Relaxed surfaces of AgHg2InSe4 (Cm)

Miller indices refer to the conventional cell with roughly a = 16.1 Å, b = 4.4 Å, c = 7.6 Å, beta = 117.4°. A slab's termination, or an adsorbate's site, needn't be the most stable one. Unless it was free, the lattice is the bulk crystal's, which may come from another functional.

A (20-1) slab (4 Ag, 8 Hg, 4 In and 16 Se atoms), relaxed in RPBE with the first 18 atoms held:
32
Lattice="8.6131 0 0 -2.2848 8.573 0 0 0 27.951" pbc="T T F"
Hg 5.86 3.857 10.403
Hg 4.718 8.144 10.403
In 1.406 2.67 10.985
In 0.263 6.957 10.985
Se 0.657 0.175 11.86
Se -0.486 4.461 11.86
Se 3.677 3.275 12.278
Se 2.535 7.562 12.278
Hg 4.268 1.137 13.975
Hg 3.126 5.424 13.975
Ag 7.437 4.277 14.599
Ag 6.294 8.564 14.599
Se 6.672 1.778 15.15
Se 5.529 6.065 15.15
Se 2.327 0.62 15.754
Se 1.184 4.907 15.754
Hg 2.232 2.89 17.179
Hg 1.089 7.177 17.179
Ag 1.451 4.835 8.145
Hg -1.694 6.518 8.136
Se 0.709 7.244 8.303
Se 1.516 2.356 8.383
Ag 3.975 1.87 8.538
Se 6.439 1.711 8.864
Se 4.639 5.834 8.865
In 6.287 1.72 17.755
In 5.165 5.923 17.751
Se 4.432 3.474 18.687
Se 3.348 7.781 18.651
Se -0.111 2.529 19.096
Se -1.12 6.326 19.096
Hg 0.571 0.153 19.326

A (20-1) slab with N added as an adsorbate (4 Ag, 8 Hg, 4 In, 1 N and 16 Se atoms), relaxed in RPBE with the first 25 atoms held:
33
Lattice="8.6131 0 0 -2.2848 8.573 0 0 0 27.951" pbc="T T F"
Ag 1.451 4.835 6.895
Hg -1.694 6.518 6.886
Se 1.516 2.356 7.133
Se 0.709 7.244 7.053
Ag 3.975 1.87 7.288
Se 6.439 1.711 7.614
Se 4.639 5.834 7.615
Hg 5.86 3.857 9.153
Hg 4.718 8.144 9.153
In 1.406 2.67 9.735
In 0.263 6.957 9.735
Se 0.657 0.175 10.61
Se -0.486 4.461 10.61
Se 3.677 3.275 11.028
Se 2.535 7.562 11.028
Hg 4.268 1.137 12.725
Hg 3.126 5.424 12.725
Ag 7.437 4.277 13.349
Ag 6.294 8.564 13.349
Se 6.672 1.778 13.9
Se 5.529 6.065 13.9
Se 2.327 0.62 14.504
Se 1.184 4.907 14.504
Hg 2.232 2.89 15.929
Hg 1.089 7.177 15.929
In 6.486 2.002 16.539
In 5.342 5.689 16.506
Se 4.444 3.399 17.474
N 6.583 0.126 17.574
Se 3.289 7.242 17.587
Se 0.139 2.711 17.85
Se -1.085 6.379 17.867
Hg 0.466 0.205 18.028

A (20-1) slab with N added as an adsorbate (4 Ag, 8 Hg, 4 In, 1 N and 16 Se atoms), relaxed in RPBE with the first 23 atoms held:
33
Lattice="8.6131 0 0 -2.2848 8.573 0 0 0 27.951" pbc="T T F"
Hg 0.571 0.153 7.375
Se -0.111 2.529 7.605
Se -1.12 6.326 7.605
Se 4.432 3.474 8.014
Se 3.348 7.781 8.05
In 6.287 1.72 8.946
In 5.165 5.923 8.95
Hg 2.232 2.89 9.522
Hg 1.089 7.177 9.522
Se 2.327 0.62 10.947
Se 1.184 4.907 10.947
Se 6.672 1.778 11.551
Se 5.529 6.065 11.551
Ag 7.437 4.277 12.102
Ag 6.294 8.564 12.102
Hg 4.268 1.137 12.725
Hg 3.126 5.424 12.725
Se 3.677 3.275 14.423
Se 2.535 7.562 14.423
Se 0.657 0.175 14.841
Se -0.486 4.461 14.841
In 1.406 2.67 15.716
In 0.263 6.957 15.716
Hg 4.551 8.433 16.198
Hg 5.863 3.647 16.272
Se 4.693 5.887 17.518
Se 6.22 1.675 18.004
Ag 3.704 1.593 18.25
Se 1.343 2.506 18.33
Ag 2.549 4.745 18.401
Se 1.061 7.162 18.438
Hg 6.643 6.367 18.985
N -0.101 6.797 19.752

A (20-1) slab with N added as an adsorbate (4 Ag, 8 Hg, 4 In, 1 N and 16 Se atoms), relaxed in RPBE with the first 23 atoms held:
33
Lattice="8.6131 0 0 -2.2848 8.573 0 0 0 27.951" pbc="T T F"
Hg 0.571 0.153 7.375
Se -0.111 2.529 7.605
Se -1.12 6.326 7.605
Se 4.432 3.474 8.014
Se 3.348 7.781 8.05
In 6.287 1.72 8.946
In 5.165 5.923 8.95
Hg 2.232 2.89 9.522
Hg 1.089 7.177 9.522
Se 2.327 0.62 10.947
Se 1.184 4.907 10.947
Se 6.672 1.778 11.551
Se 5.529 6.065 11.551
Ag 7.437 4.277 12.102
Ag 6.294 8.564 12.102
Hg 4.268 1.137 12.725
Hg 3.126 5.424 12.725
Se 3.677 3.275 14.423
Se 2.535 7.562 14.423
Se 0.657 0.175 14.841
Se -0.486 4.461 14.841
In 1.406 2.67 15.716
In 0.263 6.957 15.716
Hg 4.637 8.254 16.324
Hg 5.753 3.738 16.355
Se 4.676 5.871 17.755
Se 6.309 1.689 17.952
Ag 3.811 1.589 18.248
Se 1.348 2.131 18.297
Se 1.233 7.275 18.257
Hg 6.852 6.209 18.894
Ag 0.997 4.435 19.151
N 0.22 6.416 19.561

A (20-1) slab (4 Ag, 8 Hg, 4 In and 16 Se atoms), relaxed in RPBE with the first 23 atoms held:
32
Lattice="8.6131 0 0 -2.2848 8.573 0 0 0 27.951" pbc="T T F"
Hg 0.571 0.153 7.375
Se -0.111 2.529 7.605
Se -1.12 6.326 7.605
Se 4.432 3.474 8.014
Se 3.348 7.781 8.05
In 6.287 1.72 8.946
In 5.165 5.923 8.95
Hg 2.232 2.89 9.522
Hg 1.089 7.177 9.522
Se 2.327 0.62 10.947
Se 1.184 4.907 10.947
Se 6.672 1.778 11.551
Se 5.529 6.065 11.551
Ag 7.437 4.277 12.102
Ag 6.294 8.564 12.102
Hg 4.268 1.137 12.725
Hg 3.126 5.424 12.725
Se 3.677 3.275 14.423
Se 2.535 7.562 14.423
Se 0.657 0.175 14.841
Se -0.486 4.461 14.841
In 1.406 2.67 15.716
In 0.263 6.957 15.716
Hg 5.76 3.725 16.311
Hg 4.422 8.252 16.373
Se 4.599 5.837 17.806
Se 6.453 1.752 17.977
Ag 3.974 1.91 18.279
Se 1.512 2.378 18.327
Se 0.675 7.256 18.396
Hg -1.739 6.543 18.492
Ag 1.441 4.857 18.566

A (010) slab with Hg2Se2 beyond the crystal's formula (10 Ag, 22 Hg, 10 In and 42 Se atoms), relaxed in r2SCAN+rVV10:
84
Lattice="14.8759 0 0 -7.0632 14.1178 0 0 0 27.2689" pbc="T T F"
Se 5.061 0.484 7.343
Hg 4.674 2.74 8.135
Se 8.397 0.976 8.977
Se 11.487 4.159 8.96
Se 1.132 0.93 9.051
Se -3.486 11.338 9.109
Se 1.132 7.718 9.201
Se 8.728 7.715 9.265
Se 3.882 11.518 9.26
In -3.592 13.918 9.276
Se 3.859 4.726 9.396
Hg 9.188 3.389 9.747
Hg 1.68 3.296 9.822
Ag 10.969 6.521 9.805
Hg 1.744 10.116 9.871
Hg 9.219 10.132 9.923
In 3.293 13.898 9.996
Ag 3.397 7.411 10.2
Ag 7.543 0.147 11.294
Ag 0.134 0.208 11.316
Hg 12.193 3.662 11.37
In 7.59 7.007 11.444
Se -2.408 7.965 11.368
Hg -2.266 10.64 11.37
Hg 5.31 10.782 11.415
Se 0.203 11.611 11.377
Se 7.757 11.672 11.446
Se 4.832 0.683 11.493
Se 12.246 0.769 11.49
Hg 4.812 3.335 11.543
Se 7.44 4.359 11.482
Se 0.001 4.451 11.522
In -0.003 7.095 11.459
Se 5.268 8.11 11.647
Se 8.549 0.842 13.634
Se 1.085 0.945 13.634
Hg 8.888 3.462 13.634
Hg 1.468 3.557 13.634
Se 11.274 4.537 13.634
Se 3.868 4.591 13.634
Ag -3.4 7.225 13.634
Ag 3.774 7.242 13.634
Se 8.857 7.822 13.634
Se 1.258 7.959 13.634
Hg 8.596 10.504 13.634
Hg 1.118 10.733 13.634
Se -3.569 11.431 13.634
Se 3.847 11.458 13.634
In -3.597 14.044 13.634
In 3.934 14.072 13.634
Se 5.268 8.11 15.621
Hg 4.812 3.335 15.726
Se 0.001 4.451 15.747
Se 4.832 0.683 15.776
Se 12.246 0.769 15.779
Se 7.44 4.359 15.787
In 7.59 7.007 15.825
In -0.003 7.095 15.81
Se 7.757 11.672 15.823
Hg 12.193 3.662 15.899
Se -2.408 7.965 15.9
Hg -2.266 10.64 15.899
Hg 5.31 10.782 15.853
Se 0.203 11.611 15.892
Ag 7.543 0.147 15.975
Ag 0.134 0.208 15.953
Ag 3.397 7.411 17.069
Hg 9.219 10.132 17.346
In 3.293 13.898 17.273
Hg 1.68 3.296 17.447
Hg 1.744 10.116 17.398
Hg 9.188 3.389 17.522
Ag 10.969 6.521 17.464
Se 3.859 4.726 17.873
Se 8.728 7.715 18.004
Se 3.882 11.518 18.009
In -3.592 13.918 17.993
Se 1.132 7.718 18.068
Se 1.132 0.93 18.218
Se -3.486 11.338 18.16
Se 8.397 0.976 18.292
Se 11.487 4.159 18.309
Hg 4.674 2.74 19.134
Se 5.061 0.484 19.925

A (010) slab with Hg2Se2 beyond the crystal's formula (5 Ag, 12 Hg, 5 In and 22 Se atoms), relaxed in r2SCAN+rVV10:
44
Lattice="7.4379 0 0 0.3748 14.1178 0 0 0 27.2689" pbc="T T F"
Se 5.129 0.447 7.392
Hg 4.726 2.709 8.167
Se 1.13 0.89 9.023
Se 3.932 11.305 9.128
Se 1.114 7.722 9.178
In 3.842 13.901 9.264
Se 3.861 4.7 9.398
Hg 1.71 3.242 9.804
Hg 1.707 10.146 9.89
Ag 3.391 7.392 10.146
Ag 0.101 0.231 11.293
In 7.495 7.005 11.425
Hg 5.233 10.88 11.388
Se 7.726 11.674 11.443
Se 4.813 0.654 11.497
Se 7.391 4.373 11.475
Hg 4.781 3.293 11.568
Se 5.221 8.157 11.614
Se 1.042 0.934 13.634
Hg 1.403 3.544 13.634
Se 3.814 4.564 13.634
Ag 3.887 7.198 13.634
Se 1.327 7.816 13.634
Hg 1.086 10.504 13.634
Se 3.816 11.456 13.634
In 3.796 14.066 13.634
Hg 4.781 3.293 15.701
Se 5.221 8.157 15.655
Se 4.813 0.654 15.772
Se 7.391 4.373 15.794
In 7.495 7.005 15.844
Se 7.726 11.674 15.826
Hg 5.233 10.88 15.881
Ag 0.101 0.231 15.976
Ag 3.391 7.392 17.123
Hg 1.707 10.146 17.378
Hg 1.71 3.242 17.465
Se 3.861 4.7 17.871
In 3.842 13.901 18.004
Se 1.114 7.722 18.091
Se 3.932 11.305 18.141
Se 1.13 0.89 18.245
Hg 4.726 2.709 19.102
Se 5.129 0.447 19.877

A (010) slab (5 Ag, 10 Hg, 5 In and 20 Se atoms), relaxed in r2SCAN+rVV10:
40
Lattice="7.4379 0 0 0.3748 14.1178 0 0 0 22.9793" pbc="T T F"
Se 0.532 11.203 6.799
Se 4.863 8.108 6.87
Se 7.41 4.497 7.101
Se 4.88 0.653 7.15
Hg 5.654 10.544 7.644
Ag 7.498 13.573 7.677
Hg 5.311 3.063 7.778
In 6.805 6.855 7.847
Ag 3.952 7.211 9.137
Se 1.214 0.88 9.233
Hg 1.32 3.526 9.245
Hg 1.265 10.807 9.212
In 3.651 0.031 9.327
Se 3.745 4.565 9.26
Se 1.23 7.868 9.361
Se 3.959 11.493 9.399
Ag 0.096 0.226 11.49
Se 4.928 0.872 11.49
Hg 4.684 3.589 11.49
Se 7.397 4.355 11.49
In 7.447 6.969 11.49
Se 4.989 7.879 11.49
Hg 5.431 10.465 11.49
Se 0.332 11.637 11.49
Se 1.23 7.868 13.618
Se 3.959 11.493 13.58
In 3.651 0.031 13.652
Se 1.214 0.88 13.746
Hg 1.32 3.526 13.734
Se 3.745 4.565 13.719
Ag 3.952 7.211 13.842
Hg 1.265 10.807 13.767
In 6.805 6.855 15.132
Hg 5.311 3.063 15.201
Hg 5.654 10.544 15.335
Ag 7.498 13.573 15.303
Se 4.88 0.653 15.829
Se 7.41 4.497 15.878
Se 4.863 8.108 16.109
Se 0.532 11.203 16.18

A (010) slab with Ag2Hg2Se2 beyond the crystal's formula (12 Ag, 22 Hg, 10 In and 42 Se atoms), relaxed in r2SCAN+rVV10:
86
Lattice="14.8759 0 0 -7.0632 14.1178 0 0 0 27.2689" pbc="T T F"
Se 4.599 0.311 7.11
Hg 4.415 2.637 7.916
Ag 6.742 0.455 8.34
Se 11.659 4.243 8.971
Se 1.042 0.929 9.055
Se 8.916 1.338 9.052
Se -3.506 11.278 9.129
Se 1.114 7.67 9.178
Se 3.912 11.394 9.168
Se 3.842 4.646 9.252
Se 8.734 7.683 9.275
In -3.777 13.812 9.382
Hg 1.598 3.314 9.826
Ag 11.065 6.627 9.82
Hg 1.739 10.072 9.825
Hg 9.37 4.05 9.947
Hg 9.161 10.106 9.946
Ag 3.405 7.316 10.111
In 3.302 13.677 10.162
Ag 7.652 0.164 11.152
Se 0.27 11.636 11.345
Ag 0.175 0.189 11.38
Se 4.876 0.617 11.397
Hg 4.783 3.282 11.421
Hg 12.329 3.469 11.369
Hg -2.196 10.655 11.386
Hg 5.294 10.687 11.383
Se 7.728 11.659 11.443
Se 12.33 0.699 11.512
Se 7.424 4.398 11.515
In 7.574 7.047 11.472
In 0.026 7.106 11.473
Se -2.368 7.995 11.457
Se 0.051 4.461 11.588
Se 5.21 8.04 11.636
Se 8.522 0.805 13.634
Se 1.212 0.965 13.634
Hg 8.94 3.404 13.634
Hg 1.62 3.59 13.634
Se 11.342 4.413 13.634
Se 4.059 4.517 13.634
Ag -3.437 7.043 13.634
Ag 3.741 7.131 13.634
Se 8.872 7.851 13.634
Se 1.289 8.004 13.634
Hg 8.651 10.548 13.634
Hg 1.242 10.792 13.634
Se -3.532 11.423 13.634
Se 3.91 11.469 13.634
In -3.498 14.025 13.634
In 3.939 14.097 13.634
Se 5.21 8.04 15.633
Se 0.051 4.461 15.681
Se 12.33 0.699 15.757
Hg 4.783 3.282 15.848
Se 7.424 4.398 15.754
In 7.574 7.047 15.797
In 0.026 7.106 15.796
Se -2.368 7.995 15.812
Se 7.728 11.659 15.826
Ag 0.175 0.189 15.889
Se 4.876 0.617 15.872
Hg 12.329 3.469 15.9
Hg -2.196 10.655 15.883
Hg 5.294 10.687 15.886
Se 0.27 11.636 15.924
Ag 7.652 0.164 16.117
In 3.302 13.677 17.107
Ag 3.405 7.316 17.158
Hg 9.37 4.05 17.322
Hg 9.161 10.106 17.322
Hg 1.598 3.314 17.443
Ag 11.065 6.627 17.448
Hg 1.739 10.072 17.444
In -3.777 13.812 17.887
Se 3.842 4.646 18.017
Se 8.734 7.683 17.993
Se 1.114 7.67 18.091
Se -3.506 11.278 18.139
Se 3.912 11.394 18.101
Se 1.042 0.929 18.214
Se 8.916 1.338 18.217
Se 11.659 4.243 18.298
Ag 6.742 0.455 18.929
Hg 4.415 2.637 19.353
Se 4.599 0.311 20.159

A (010) slab with Hg2Se4 beyond the crystal's formula (10 Ag, 22 Hg, 10 In and 44 Se atoms), relaxed in r2SCAN+rVV10:
86
Lattice="14.8759 0 0 -7.0632 14.1178 0 0 0 27.2689" pbc="T T F"
Se 5.029 0.423 7.345
Se 12.138 1.864 7.953
Hg 4.595 2.667 8.152
Se 8.363 0.729 9
Se 1.063 0.78 8.988
Se 11.332 3.799 9.035
Se -3.47 11.231 9.115
Se 4.089 11.592 9.089
Se 8.742 7.512 9.197
Se 1.271 7.849 9.178
In -3.645 13.824 9.242
In 10.829 0.077 9.395
Se 3.718 4.627 9.412
Hg 1.527 3.141 9.81
Hg 8.868 3.108 9.819
Hg 1.927 10.292 9.823
Hg 9.212 9.984 9.882
Ag 3.528 7.354 10.131
Ag 10.948 7.336 10.283
Ag 0.134 0.168 11.317
Ag 7.465 0.187 11.349
Hg -2.121 10.826 11.34
In 0.236 7.015 11.396
In 7.55 6.958 11.426
Hg 5.287 11 11.387
Se 7.845 11.593 11.407
Se 4.748 0.6 11.48
Hg 12.081 3.297 11.516
Se 7.306 4.334 11.5
Se -0.093 4.402 11.466
Se 0.365 11.627 11.463
Se 12.283 0.625 11.586
Hg 4.616 3.222 11.561
Se 5.336 8.217 11.57
Se -2.062 8.108 11.658
Se 1.046 0.94 13.634
Se 8.463 0.923 13.634
Hg 8.83 3.532 13.634
Hg 1.336 3.592 13.634
Se 11.245 4.546 13.634
Se 3.794 4.566 13.634
Ag -3.508 7.19 13.634
Ag 4.106 7.201 13.634
Se 1.498 7.756 13.634
Se 8.822 7.769 13.634
Hg 1.091 10.388 13.634
Hg 8.609 10.48 13.634
Se -3.528 11.386 13.634
Se 3.854 11.409 13.634
In -3.67 13.99 13.634
In 3.768 14.023 13.634
Se -2.062 8.108 15.611
Se 12.283 0.625 15.683
Hg 4.616 3.222 15.707
Se 5.336 8.217 15.699
Se 4.748 0.6 15.789
Hg 12.081 3.297 15.753
Se 7.306 4.334 15.769
Se -0.093 4.402 15.803
In 7.55 6.958 15.842
Se 0.365 11.627 15.806
Ag 7.465 0.187 15.92
In 0.236 7.015 15.873
Hg -2.121 10.826 15.928
Hg 5.287 11 15.882
Se 7.845 11.593 15.862
Ag 0.134 0.168 15.952
Ag 10.948 7.336 16.986
Ag 3.528 7.354 17.138
Hg 9.212 9.984 17.386
Hg 1.927 10.292 17.446
Hg 1.527 3.141 17.459
Hg 8.868 3.108 17.45
In 10.829 0.077 17.874
Se 3.718 4.627 17.857
In -3.645 13.824 18.027
Se 8.742 7.512 18.072
Se 1.271 7.849 18.09
Se 11.332 3.799 18.234
Se -3.47 11.231 18.154
Se 4.089 11.592 18.18
Se 8.363 0.729 18.268
Se 1.063 0.78 18.28
Hg 4.595 2.667 19.117
Se 12.138 1.864 19.316
Se 5.029 0.423 19.924

A (010) slab with Hg6Se4 beyond the crystal's formula (10 Ag, 26 Hg, 10 In and 44 Se atoms), relaxed in r2SCAN+rVV10:
90
Lattice="14.8759 0 0 -7.0632 14.1178 0 0 0 27.2689" pbc="T T F"
Se 5.065 0.43 7.351
Se 12.568 0.448 7.386
Hg -0.036 12.092 7.969
Hg 4.701 2.706 8.144
Hg 12.166 2.707 8.169
Se 1.131 0.882 9.037
Se 8.574 0.888 9.024
Se 1.08 7.73 9.128
Se 3.909 11.288 9.112
Se 8.586 7.699 9.187
Se -3.468 11.292 9.15
In -3.607 13.884 9.291
In 3.848 13.876 9.251
Se 3.874 4.698 9.401
Se 11.309 4.702 9.4
Hg 1.531 10.244 9.665
Hg 1.726 3.235 9.813
Hg 9.16 3.244 9.809
Hg 9.176 10.125 9.901
Ag 3.353 7.43 10.092
Ag 10.854 7.397 10.186
Ag 7.567 0.149 11.281
Ag 0.096 0.209 11.307
In 0.07 7.008 11.395
In 7.489 6.994 11.417
Hg -2.165 10.897 11.426
Hg 5.205 10.856 11.357
Se 7.712 11.652 11.414
Se 4.831 0.635 11.49
Se 12.242 0.639 11.495
Se -0.042 4.37 11.463
Se 7.402 4.361 11.485
Se 0.328 11.625 11.549
Hg 4.807 3.278 11.561
Hg 12.229 3.279 11.563
Se 5.203 8.131 11.569
Se -2.194 8.164 11.651
Se 1.054 0.932 13.634
Se 8.472 0.916 13.634
Hg 8.878 3.511 13.634
Hg 1.394 3.551 13.634
Se 3.827 4.526 13.634
Se 11.271 4.558 13.634
Ag -3.594 7.196 13.634
Ag 3.981 7.153 13.634
Se 1.384 7.689 13.634
Se 8.732 7.826 13.634
Hg 1.19 10.316 13.634
Hg 8.468 10.531 13.634
Se 3.849 11.434 13.634
Se -3.65 11.451 13.634
In 3.787 14.043 13.634
In -3.632 14.058 13.634
Se -2.194 8.164 15.618
Hg 4.807 3.278 15.708
Hg 12.229 3.279 15.706
Se 5.203 8.131 15.7
Se 0.328 11.625 15.72
Se 4.831 0.635 15.779
Se 12.242 0.639 15.774
Se -0.042 4.37 15.805
Se 7.402 4.361 15.784
Hg -2.165 10.897 15.843
In 0.07 7.008 15.874
In 7.489 6.994 15.852
Hg 5.205 10.856 15.912
Se 7.712 11.652 15.855
Ag 7.567 0.149 15.987
Ag 0.096 0.209 15.962
Ag 10.854 7.397 17.083
Ag 3.353 7.43 17.177
Hg 9.176 10.125 17.368
Hg 1.726 3.235 17.456
Hg 9.16 3.244 17.46
Hg 1.531 10.244 17.604
Se 3.874 4.698 17.868
Se 11.309 4.702 17.869
In -3.607 13.884 17.978
In 3.848 13.876 18.017
Se 1.08 7.73 18.141
Se 8.586 7.699 18.082
Se -3.468 11.292 18.119
Se 1.131 0.882 18.231
Se 8.574 0.888 18.245
Se 3.909 11.288 18.157
Hg 4.701 2.706 19.125
Hg 12.166 2.707 19.1
Hg -0.036 12.092 19.3
Se 5.065 0.43 19.918
Se 12.568 0.448 19.883

A (010) slab with Ag2Se2 beyond the crystal's formula (12 Ag, 20 Hg, 10 In and 42 Se atoms), relaxed in r2SCAN+rVV10:
84
Lattice="14.8759 0 0 -7.0632 14.1178 0 0 0 27.2689" pbc="T T F"
Se 4.435 0.858 7.321
Ag 6.583 0.794 8.45
Se 11.668 4.303 9.049
Se 0.902 0.693 9.081
Se 8.88 1.37 9.134
Hg 2.251 2.788 9.074
Se 4.184 4.352 9.101
Se -3.462 11.213 9.132
Se 3.865 11.443 9.236
Se 1.151 7.76 9.261
In -3.742 13.776 9.265
Se 8.707 7.724 9.35
Ag 3.321 6.604 9.933
Ag 11.012 6.675 9.915
Hg 1.675 10.136 9.94
Hg 9.195 10.157 9.987
In 3.427 13.794 10.048
Hg 9.427 4.066 10.102
Ag 7.571 0.221 11.16
Se 0.324 4.412 11.332
Se 4.794 0.55 11.435
Hg 4.614 3.207 11.39
Hg 12.623 3.821 11.428
Se 5.031 7.887 11.419
Hg 5.242 10.52 11.394
Hg -2.216 10.637 11.408
Se 0.218 11.687 11.44
Se 7.613 11.653 11.41
Ag 0.055 0.223 11.472
Se 12.258 0.816 11.545
In 0.079 7.016 11.503
In 7.476 7.045 11.501
Se -2.324 7.961 11.547
Se 7.416 4.397 11.569
Se 8.508 0.768 13.634
Se 1.187 1.014 13.634
Hg 8.935 3.353 13.634
Hg 1.432 3.74 13.634
Se 4.028 4.412 13.634
Se 11.33 4.425 13.634
Ag 3.939 7.07 13.634
Ag 11.27 7.064 13.634
Se 1.387 7.922 13.634
Se 8.747 7.933 13.634
Hg 1.244 10.66 13.634
Hg 8.56 10.675 13.634
Se -3.612 11.384 13.634
Se 3.901 11.425 13.634
In -3.56 14.005 13.634
In 3.927 14.062 13.634
Se 12.258 0.816 15.724
Se 7.416 4.397 15.7
Se -2.324 7.961 15.722
Ag 0.055 0.223 15.797
Se 4.794 0.55 15.834
Hg 12.623 3.821 15.841
In 0.079 7.016 15.766
In 7.476 7.045 15.768
Se 5.031 7.887 15.85
Se 0.218 11.687 15.828
Hg 4.614 3.207 15.879
Se 0.324 4.412 15.936
Hg 5.242 10.52 15.875
Hg -2.216 10.637 15.861
Se 7.613 11.653 15.859
Ag 7.571 0.221 16.109
Hg 9.427 4.066 17.167
In 3.427 13.794 17.221
Ag 3.321 6.604 17.336
Hg 1.675 10.136 17.329
Hg 9.195 10.157 17.282
Ag 11.012 6.675 17.354
Se 8.707 7.724 17.919
Se 1.151 7.76 18.008
Se 3.865 11.443 18.033
In -3.742 13.776 18.004
Se 8.88 1.37 18.135
Se -3.462 11.213 18.137
Se 0.902 0.693 18.188
Hg 2.251 2.788 18.195
Se 11.668 4.303 18.22
Se 4.184 4.352 18.168
Ag 6.583 0.794 18.819
Se 4.435 0.858 19.948

A (010) slab with Hg6Se2 beyond the crystal's formula (10 Ag, 26 Hg, 10 In and 42 Se atoms), relaxed in r2SCAN+rVV10:
88
Lattice="14.8759 0 0 -7.0632 14.1178 0 0 0 27.2689" pbc="T T F"
Se 4.953 0.492 7.336
Hg -0.139 12.068 7.916
Hg 4.621 2.766 8.137
Hg 12.96 0.776 8.238
Se 8.443 0.931 8.961
Se 11.5 4.21 8.97
Se 1.071 1.042 9.084
Se -3.581 11.372 9.131
Se 1.085 7.809 9.167
Se 3.858 11.458 9.173
Se 8.726 7.749 9.268
In -3.669 13.941 9.311
Se 3.855 4.786 9.377
In 3.577 13.965 9.645
Hg 9.211 3.33 9.694
Hg 1.488 10.322 9.688
Hg 1.653 3.437 9.846
Ag 10.975 6.576 9.818
Hg 9.097 10.169 9.979
Ag 3.341 7.523 10.163
Ag 7.432 0.194 11.228
Ag -0.11 0.325 11.299
Hg 12.159 3.682 11.394
Se 7.464 4.361 11.445
In 7.554 7.009 11.421
In -0.027 7.159 11.421
Se -2.431 8.032 11.387
Hg -2.278 10.716 11.364
Hg 5.229 10.828 11.363
Se 4.726 0.735 11.491
Hg 4.853 3.408 11.536
Se -0.042 4.51 11.545
Se 0.163 11.67 11.504
Se 7.673 11.752 11.46
Se 12.093 0.81 11.612
Se 5.243 8.137 11.606
Se 8.33 0.872 13.634
Se 0.98 0.971 13.634
Hg 8.894 3.421 13.634
Hg 1.46 3.55 13.634
Se 3.844 4.608 13.634
Se 11.218 4.602 13.634
Ag -3.48 7.302 13.634
Ag 3.841 7.26 13.634
Se 1.28 7.873 13.634
Se 8.779 7.86 13.634
Hg 1.143 10.538 13.634
Hg 8.538 10.544 13.634
Se 3.798 11.412 13.634
Se -3.646 11.463 13.634
In 3.658 14.008 13.634
In -3.705 14.072 13.634
Se 12.093 0.81 15.656
Hg 4.853 3.408 15.733
Se -0.042 4.51 15.724
Se 5.243 8.137 15.663
Se 4.726 0.735 15.778
Se 7.464 4.361 15.824
In 7.554 7.009 15.848
In -0.027 7.159 15.848
Se 0.163 11.67 15.764
Se 7.673 11.752 15.809
Hg 12.159 3.682 15.875
Se -2.431 8.032 15.881
Hg -2.278 10.716 15.905
Hg 5.229 10.828 15.906
Ag 7.432 0.194 16.041
Ag -0.11 0.325 15.97
Ag 3.341 7.523 17.106
Hg 9.097 10.169 17.289
Hg 1.653 3.437 17.423
Ag 10.975 6.576 17.45
Hg 9.211 3.33 17.575
Hg 1.488 10.322 17.581
In 3.577 13.965 17.624
Se 3.855 4.786 17.892
Se 8.726 7.749 18.001
In -3.669 13.941 17.958
Se 1.085 7.809 18.102
Se -3.581 11.372 18.137
Se 3.858 11.458 18.096
Se 1.071 1.042 18.185
Se 8.443 0.931 18.308
Se 11.5 4.21 18.299
Hg 12.96 0.776 19.031
Hg 4.621 2.766 19.132
Hg -0.139 12.068 19.353
Se 4.953 0.492 19.933

A (010) slab with Hg8Se2 beyond the crystal's formula (10 Ag, 28 Hg, 10 In and 42 Se atoms), relaxed in r2SCAN+rVV10:
90
Lattice="14.8759 0 0 -7.0632 14.1178 0 0 0 27.2689" pbc="T T F"
Se 4.959 0.527 7.325
Hg 5.335 8.447 7.817
Hg -0.118 12.137 7.904
Hg 4.621 2.802 8.118
Hg 12.926 0.849 8.198
Se 8.449 1.007 8.966
Se 11.487 4.295 8.969
Se 1.08 1.068 9.075
Se -3.561 11.411 9.129
Se 1.095 7.877 9.151
Se 3.869 11.534 9.168
Se 8.683 7.82 9.27
In -3.657 13.982 9.31
Se 3.851 4.808 9.37
Hg 9.204 3.41 9.706
Hg 1.502 10.381 9.666
In 3.57 14.034 9.677
Ag 10.939 6.656 9.826
Ag 3.493 7.587 9.847
Hg 1.642 3.458 9.852
Hg 9.11 10.246 9.962
Ag 7.448 0.247 11.232
Ag -0.098 0.348 11.287
Hg 5.222 10.782 11.341
Hg 12.166 3.768 11.387
In 7.52 7.1 11.44
In 0.004 7.227 11.41
Se -2.418 8.074 11.381
Hg -2.263 10.749 11.375
Se 7.643 11.784 11.448
Se 4.736 0.774 11.489
Hg 4.875 3.448 11.523
Se 7.46 4.441 11.454
Se -0.028 4.573 11.543
Se 0.171 11.725 11.487
Se 12.116 0.889 11.608
Se 5.163 8.125 11.644
In 3.367 0.003 13.634
Se 8.354 0.929 13.634
Se 0.973 0.985 13.634
Hg 8.897 3.483 13.634
Hg 1.436 3.561 13.634
Se 3.83 4.595 13.634
Se 11.22 4.667 13.634
Ag 3.738 7.21 13.634
Ag -3.474 7.367 13.634
Se 8.782 7.934 13.634
Se 1.254 7.985 13.634
Hg 8.537 10.627 13.634
Hg 1.206 10.681 13.634
Se -3.642 11.511 13.634
Se 3.84 11.484 13.634
In 3.692 14.08 13.634
Se 5.163 8.125 15.625
Se 12.116 0.889 15.661
Hg 4.875 3.448 15.746
Se -0.028 4.573 15.726
Se 4.736 0.774 15.78
Se 7.46 4.441 15.815
In 7.52 7.1 15.829
Se 0.171 11.725 15.782
Se 7.643 11.784 15.821
Hg 12.166 3.768 15.882
In 0.004 7.227 15.859
Se -2.418 8.074 15.888
Hg -2.263 10.749 15.894
Hg 5.222 10.782 15.928
Ag 7.448 0.247 16.037
Ag -0.098 0.348 15.982
Hg 9.11 10.246 17.307
Hg 1.642 3.458 17.417
Ag 10.939 6.656 17.443
Ag 3.493 7.587 17.422
Hg 9.204 3.41 17.563
Hg 1.502 10.381 17.603
In 3.57 14.034 17.592
Se 3.851 4.808 17.899
Se 8.683 7.82 17.999
In -3.657 13.982 17.959
Se 1.095 7.877 18.118
Se -3.561 11.411 18.14
Se 3.869 11.534 18.101
Se 1.08 1.068 18.194
Se 8.449 1.007 18.303
Se 11.487 4.295 18.299
Hg 12.926 0.849 19.071
Hg 4.621 2.802 19.151
Hg -0.118 12.137 19.365
Hg 5.335 8.447 19.452
Se 4.959 0.527 19.944
